Relaxed surfaces of SrLa2Al3O9 (Pm)

Miller indices refer to the conventional cell with roughly a = 5.4 Å, b = 5.4 Å, c = 11.4 Å, beta = 90.1°. A slab's termination, or an adsorbate's site, needn't be the most stable one. Unless it was free, the lattice is the bulk crystal's, which may come from another functional.

A (001) slab (6 Al, 4 La, 18 O and 2 Sr atoms), relaxed in r2SCAN with the first 10 atoms held:
30
Lattice="5.3832 0 0 0 5.432 0 0 0 25.4177" pbc="T T F"
La 2.692 0.032 11.678
La 0 2.737 11.686
O 0 0.102 11.814
O 2.692 2.671 11.771
Al 2.692 2.751 13.582
O 1.358 4.073 13.65
O 4.025 4.073 13.65
Al 0 0.006 13.678
O 1.38 1.399 13.786
O 4.004 1.399 13.786
O 0 5.424 7.948
O 2.692 2.776 7.951
Sr 2.692 0.016 8.091
Sr 0 2.752 8.093
Al 0 0.031 9.815
Al 2.692 2.736 9.814
O 1.344 1.381 9.91
O 4.039 1.381 9.91
O 1.343 4.102 9.976
O 4.04 4.102 9.976
O 2.692 2.835 15.549
O 0 5.377 15.541
La 2.692 0.026 15.584
La 0 2.737 15.584
Al 0 0.019 17.371
O 1.344 1.384 17.391
O 4.039 1.384 17.391
Al 2.692 2.752 17.366
O 1.343 4.103 17.484
O 4.04 4.103 17.484

A (110) slab (18 Al, 12 La, 54 O and 6 Sr atoms), relaxed in r2SCAN with the first 30 atoms held:
90
Lattice="7.6476 0 0 0.0235 11.4898 0 0 0 26.0257" pbc="T T F"
O 5.987 9.601 11.644
O 1.831 9.445 12.047
Al 3.582 9.642 11.974
Al 3.832 1.914 12.238
O 1.939 1.973 12.232
O 5.744 2.019 12.242
O 3.792 3.832 12.194
Al 3.849 5.644 12.247
O 5.726 5.711 12.23
Al 7.652 5.74 12.226
O 1.965 5.848 12.226
O 7.603 7.611 12.174
O 0.046 0.023 12.278
Al 0.022 1.886 12.251
O 0.072 3.876 12.297
Al 0.102 9.66 12.314
O 3.906 11.372 12.291
O 4.037 7.931 12.428
O 7.497 9.449 14.047
Sr 1.913 0.204 14.129
Sr 5.739 0.168 14.131
O 3.854 2.023 14.149
O 3.849 5.715 14.124
La 1.927 7.544 14.128
La 5.759 7.52 14.135
O 0.021 1.977 14.168
La 5.775 3.743 14.16
La 1.944 3.752 14.152
O 0.023 5.852 14.186
O 3.273 9.607 14.382
O 5.623 9.56 8.276
O 3.731 11.483 8.343
O 1.853 1.943 8.407
O 5.677 1.96 8.392
O 7.593 3.814 8.402
O 3.718 7.652 8.352
Al 7.452 9.621 8.388
O 7.536 11.488 8.431
Al 3.757 1.899 8.511
Al 7.589 1.908 8.51
O 3.768 3.84 8.513
O 1.849 5.738 8.453
Al 3.762 5.732 8.506
O 5.685 5.723 8.457
Al 7.587 5.694 8.52
Al 3.752 9.597 8.465
O 7.532 7.696 8.555
O 1.651 9.568 8.556
Sr 5.62 0.139 10.246
La 1.824 7.606 10.202
La 5.635 7.572 10.227
O 3.742 9.469 10.236
Sr 1.827 0.081 10.254
La 1.873 3.772 10.293
La 5.717 3.773 10.278
O 7.627 5.669 10.345
O 3.793 1.919 10.35
O 7.62 2.012 10.351
O 3.791 5.859 10.373
O 7.118 9.61 10.552
O 3.823 3.861 16.042
O 7.621 3.866 16.033
O 5.657 9.49 15.994
Al 7.568 9.603 15.99
O 7.589 0.003 16.105
Al 3.818 1.911 16.104
Al 7.633 1.903 16.078
O 1.906 2.02 16.094
O 5.723 2.009 16.092
O 1.906 5.725 16.07
Al 3.817 5.729 16.076
Al 7.639 5.744 16.081
O 5.726 5.752 16.096
O 3.769 7.599 16.069
O 7.624 7.642 16.086
Al 3.754 9.636 16.122
O 3.783 0.048 16.237
O 1.793 9.512 16.259
Sr 1.819 0.029 17.792
La 1.911 3.813 17.779
La 5.711 3.795 17.779
La 1.857 7.671 17.76
La 5.686 7.761 17.753
Sr 5.74 11.477 17.79
O 7.643 2.103 18.028
O 0.047 5.729 18.028
O 3.789 5.692 18.037
O 3.826 9.364 18.045
O 3.829 2.198 18.068
O 7.475 9.409 18.056
